Relaxed surfaces of Pd3Ti (P63/mmc)

Miller indices refer to the conventional cell with roughly a = 5.5 Å, c = 4.5 Å. A slab's termination, or an adsorbate's site, needn't be the most stable one. Unless it was free, the lattice is the bulk crystal's, which may come from another functional.

A (10-13) slab (48 Pd and 16 Ti atoms), relaxed in r2SCAN:
64
Lattice="5.5197 0 0 2.7599 15.0232 0 0 0 25.8583" pbc="T T F"
Pd 2.76 2.635 7.422
Ti 5.52 2.609 7.694
Pd 4.133 8.624 7.914
Pd 6.906 8.624 7.914
Pd 1.402 0.409 8.07
Pd 4.118 0.409 8.07
Pd 2.76 6.406 8.488
Ti 5.52 6.563 8.7
Pd 2.76 13.164 8.808
Ti 5.52 13.177 9.006
Pd 1.366 4.178 9.159
Pd 4.154 4.178 9.159
Pd 4.136 10.95 9.425
Pd 6.903 10.95 9.425
Ti 2.76 1.826 9.873
Pd 5.52 1.883 10.019
Ti 2.76 8.582 10.15
Pd 5.52 8.642 10.246
Pd 4.148 14.605 10.716
Pd 6.892 14.605 10.716
Pd 1.372 6.321 10.904
Pd 4.148 6.321 10.904
Ti 2.76 12.277 11.323
Pd 5.52 12.312 11.407
Pd 2.76 4.024 11.58
Ti 5.52 4.051 11.629
Pd 4.118 10.041 12.094
Pd 6.922 10.041 12.094
Pd 1.387 1.786 12.361
Pd 4.133 1.786 12.361
Pd 2.76 7.757 12.779
Ti 5.52 7.752 12.81
Ti 5.52 14.502 13.048
Pd 2.76 14.497 13.079
Pd 1.373 5.445 13.497
Pd 4.147 5.445 13.497
Pd 4.118 12.213 13.764
Pd 6.922 12.213 13.764
Ti 2.76 3.18 14.23
Pd 5.52 3.207 14.279
Pd 5.52 9.942 14.451
Ti 2.76 9.978 14.535
Pd 1.388 0.91 14.955
Pd 4.132 0.91 14.955
Pd 4.148 7.649 15.142
Pd 6.892 7.649 15.142
Pd 5.52 13.612 15.613
Ti 2.76 13.673 15.708
Pd 2.76 5.348 15.839
Ti 5.52 5.405 15.985
Pd 4.136 11.304 16.433
Pd 6.903 11.304 16.433
Pd 1.394 3.053 16.699
Pd 4.125 3.053 16.699
Ti 5.52 9.077 16.852
Pd 2.76 9.09 17.051
Ti 2.76 0.668 17.158
Pd 5.52 0.825 17.371
Pd 1.358 6.822 17.789
Pd 4.162 6.822 17.789
Pd 4.133 13.631 17.944
Pd 6.906 13.631 17.944
Ti 2.76 4.623 18.164
Pd 5.52 4.596 18.437
